Relaxed structures from a DFT study of the gas-phase ligand exchange CuI + SiH2Cl2 → CuCl + SiH2ClI

They can include metastable forms and fragments. Learned potentials proposed many of the starting structures.

The reactants' complex (2 Cl, 1 Cu, 2 H, 1 I and 1 Si atoms, singlet), relaxed in ωB97X-D3(BJ):
7
pbc="F F F"
Cu -0.588 0.471 1.777
I -0.143 2.753 2.24
Cl -0.723 -1.509 0.74
Si 0.211 -0.465 -0.836
H 1.522 -0.029 -0.34
H -0.716 0.597 -1.249
Cl 0.437 -1.817 -2.331
